Relaxed surfaces of Tl2TeI4 (I4/mmm)

Miller indices refer to the conventional cell with roughly a = 8.3 Å, c = 9.0 Å. A slab's termination, or an adsorbate's site, needn't be the most stable one. Unless it was free, the lattice is the bulk crystal's, which may come from another functional.

A (101) slab (12 I, 3 Te and 6 Tl atoms), relaxed in r2SCAN+rVV10:
21
Lattice="7.2111 0 0 2.5615 6.7408 0 0 0 29.3061" pbc="T T F"
I 4.717 0.687 7.11
I 2.317 4.166 7.11
Tl 1.185 0.817 7.479
Te 4.628 3.192 8.657
Tl 8.222 5.671 10.114
I 7.02 2.293 10.249
I 4.637 5.748 10.249
I 4.356 0.584 13.118
I 2.094 3.865 13.118
Tl 5.714 3.941 13.215
Te 9.299 6.414 14.653
Tl 3.112 2.146 16.091
I 6.732 2.223 16.188
I 4.47 5.503 16.188
I 4.189 0.34 19.057
I 1.806 3.795 19.057
Tl 0.604 0.416 19.192
Te 4.198 2.896 20.649
Tl 7.641 5.271 21.827
I 6.508 1.922 22.196
I 4.109 5.401 22.196

A (112) slab (16 I, 4 Te and 8 Tl atoms), relaxed in r2SCAN+rVV10:
28
Lattice="7.2111 0 0 0 11.5808 0 0 0 28.3016" pbc="T T F"
I 6.858 0 7.091
Te 1.937 0 8.894
I 2.066 2.983 8.911
I 2.066 8.598 8.911
Tl 5.778 2.647 9.099
Tl 5.778 8.934 9.099
I 4.444 5.79 10.541
I 4.373 0 10.764
Tl 3.052 2.972 12.326
Tl 3.052 8.609 12.326
I 6.714 2.811 12.44
Te 6.747 5.79 12.422
I 6.714 8.77 12.44
I 1.793 0 14.086
I 1.91 5.79 14.216
Te 4.167 0 15.88
I 4.2 2.979 15.862
I 4.2 8.602 15.862
Tl 0.65 2.818 15.976
Tl 0.65 8.763 15.976
I 6.541 5.79 17.537
I 6.47 0 17.761
Tl 5.136 3.144 19.202
Tl 5.136 8.437 19.202
I 1.637 2.807 19.391
Te 1.766 5.79 19.408
I 1.637 8.774 19.391
I 4.056 5.79 21.211

A (213) slab (20 I, 5 Te and 10 Tl atoms), relaxed in r2SCAN+rVV10:
35
Lattice="7.2111 0 0 -2.5615 17.7107 0 0 0 26.9068" pbc="T T F"
I 6.829 0.955 7.11
I 2.055 4.207 8.302
Tl 5.767 3.961 8.58
Te 1.904 1.292 8.895
I 4.399 7.314 9.331
I -0.561 16.083 9.53
Tl 3.143 16.488 9.547
I -0.405 10.612 10.519
I 4.334 1.665 10.717
Tl 3.253 10.296 10.762
Te -0.515 7.727 11.134
Tl 3.043 4.931 11.646
I 1.905 13.667 11.581
I -0.521 4.79 11.799
I 1.882 8.055 12.929
Tl 0.508 16.782 12.904
I 4.115 16.981 12.911
Te 4.176 14.049 13.453
I 1.821 2.332 13.978
I 4.238 11.116 13.995
Tl 0.633 11.316 14.003
I 4.224 5.597 15.108
Tl 0.66 5.456 15.261
I -0.763 14.431 15.326
Te 4.218 2.66 15.773
Tl 0.449 0.091 16.144
I -0.631 8.722 16.19
I 1.547 17.486 16.388
Tl 5.21 11.61 17.36
I 1.702 12.014 17.377
I 6.515 3.073 17.576
Te 1.799 9.095 18.012
Tl 5.147 6.426 18.327
I 1.648 6.18 18.605
I 4.085 9.432 19.797

A (001) slab (16 I, 4 Te and 8 Tl atoms), relaxed in r2SCAN+rVV10:
28
Lattice="8.1889 0 0 0 8.1889 0 0 0 31.5912" pbc="T T F"
Tl 0 4.094 7.589
I 2.087 2.106 9.334
I 6.102 2.106 9.334
I 2.087 6.083 9.334
I 6.102 6.083 9.334
Te 0 0 9.383
Tl 4.094 0 11.419
Tl 0 4.094 11.577
I 2.003 1.988 13.646
I 6.186 1.988 13.646
I 2.003 6.201 13.646
I 6.186 6.201 13.646
Te 4.094 4.094 13.652
Tl 4.094 0 15.776
Tl 0 4.094 15.815
Te 0 0 17.939
I 2.092 2.106 17.945
I 6.097 2.106 17.945
I 2.092 6.082 17.945
I 6.097 6.082 17.945
Tl 4.094 0 20.014
Tl 0 4.094 20.172
Te 4.094 4.094 22.208
I 2.008 1.988 22.257
I 6.181 1.988 22.257
I 2.008 6.201 22.257
I 6.181 6.201 22.257
Tl 4.094 0 24.002

A (301) slab (20 I, 5 Te and 10 Tl atoms), relaxed in r2SCAN+rVV10 with the first 15 atoms held:
35
Lattice="8.1889 0 0 4.0944 13.5279 0 0 0 28.8188" pbc="T T F"
Te 8.189 5.714 11.808
I 1.989 1.016 12.403
I 6.199 1.016 12.403
Tl 4.094 7.762 12.458
I 2.105 5.077 13.814
I 6.084 5.077 13.814
Tl 4.094 11.858 13.759
Te 4.094 0.378 14.409
I 6.199 9.208 15.005
I 10.178 9.208 15.005
Tl 8.189 2.427 15.06
Tl 8.189 6.523 16.361
I 6.084 13.269 16.416
I 10.294 13.269 16.416
Te 4.094 8.571 17.011
I 6.2 11.615 7.301
I 10.178 11.615 7.301
Tl 8.189 8.974 8.835
Te 4.094 11.035 9.178
I 2.098 6.269 9.802
I 6.091 6.269 9.802
Tl 8.189 12.821 9.948
I 6.209 10.368 11.305
I 10.169 10.368 11.305
Tl 4.094 3.756 11.379
Tl 8.189 10.529 17.44
I 2.115 3.917 17.514
I 6.074 3.917 17.514
Tl 4.094 1.464 18.87
I 6.193 8.016 19.016
I 10.185 8.016 19.016
Te 8.189 3.25 19.641
Tl 4.094 5.311 19.984
I 2.105 2.67 21.518
I 6.084 2.67 21.518

A (103) slab (16 I, 4 Te and 8 Tl atoms), relaxed in r2SCAN+rVV10:
28
Lattice="8.1889 0 0 4.0944 13.0135 0 0 0 23.9037" pbc="T T F"
I 6.179 7.364 7.151
I 10.199 7.364 7.151
Tl 4.094 0.985 7.463
Te 4.094 5.451 7.89
I 2.036 3.33 8.58
I 6.153 3.33 8.58
Tl 4.094 9.562 8.749
Tl 8.189 6.069 9.666
I 6.119 12.544 9.82
I 10.259 12.544 9.82
Te 8.189 10.543 10.605
Tl 4.094 2.208 11.27
I 6.113 8.567 11.359
I 10.265 8.567 11.359
I 2.076 4.84 12.545
I 6.113 4.84 12.545
Tl 4.094 11.199 12.634
Te 8.189 2.864 13.299
I 2.07 0.863 14.084
I 6.119 0.863 14.084
Tl 8.189 7.338 14.238
Tl 4.094 3.845 15.154
I 6.153 10.077 15.324
I 10.225 10.077 15.324
Te 4.094 7.956 16.013
Tl 4.094 12.422 16.441
I 2.01 6.043 16.753
I 6.179 6.043 16.753

A (312) slab (20 I, 5 Te and 10 Tl atoms), relaxed in r2SCAN+rVV10 with the first 19 atoms held:
35
Lattice="7.2111 0 0 3.0348 18.0187 0 0 0 27.8334" pbc="T T F"
I 2.088 0.242 11.636
Tl 5.694 0.295 11.699
Tl 3.606 9.304 11.699
Te 2.561 13.809 11.699
I 7.211 9.356 11.761
I 6.909 3.515 12.776
I 4.952 12.449 12.839
Te 2.088 2.155 13.917
I 4.65 6.608 13.854
Tl 8.255 6.66 13.917
Tl 6.167 15.669 13.917
I 9.773 15.722 13.979
I 2.259 9.88 14.994
I 4.479 0.796 15.057
Tl 5.694 4.016 16.135
Te 4.65 8.521 16.135
Tl 3.606 13.025 16.135
I 7.211 12.973 16.072
I 2.088 4.069 16.197
I 6.367 4.897 7.931
I 4.761 8.735 8.49
I 2.632 11.945 9.401
Te 6.891 7.207 9.643
Tl 1.389 3.271 9.651
Tl 6.293 11.86 9.701
I 7.454 15.256 10.51
I 2.385 6.048 10.743
I 4.826 16.282 17.09
I 6.968 7.074 17.324
Tl 8.129 10.469 18.133
Tl 2.788 1.04 18.183
Te 7.531 15.122 18.19
I 4.579 10.384 18.432
I 2.45 13.594 19.343
I 8.055 17.432 19.902

A (101) slab (16 I, 4 Te and 8 Tl atoms), relaxed in r2SCAN+rVV10 with the first 8 atoms held:
28
Lattice="7.2111 0 0 2.5615 6.7408 0 0 0 35.235" pbc="T T F"
Te 9.299 6.414 14.653
Tl 3.132 2.16 16.135
I 6.738 2.231 16.177
I 4.479 5.506 16.177
I 4.176 0.324 19.058
Tl 0.571 0.394 19.1
I 1.786 3.789 19.058
Te 4.176 2.881 20.582
I 4.719 0.686 7.112
I 2.318 4.168 7.112
Tl 1.187 0.818 7.479
Te 4.627 3.192 8.656
Tl 8.224 5.672 10.117
I 7.023 2.293 10.249
I 4.638 5.75 10.249
I 4.357 0.581 13.124
I 2.091 3.867 13.124
Tl 5.711 3.939 13.209
Tl 7.764 5.356 22.026
I 6.557 1.973 22.111
I 4.174 5.428 22.111
I 3.891 0.261 24.986
I 1.626 3.545 24.986
Tl 5.252 3.623 25.118
Te 8.849 6.103 26.579
Tl 2.516 1.736 27.756
I 6.195 1.868 28.123
I 3.947 5.127 28.123
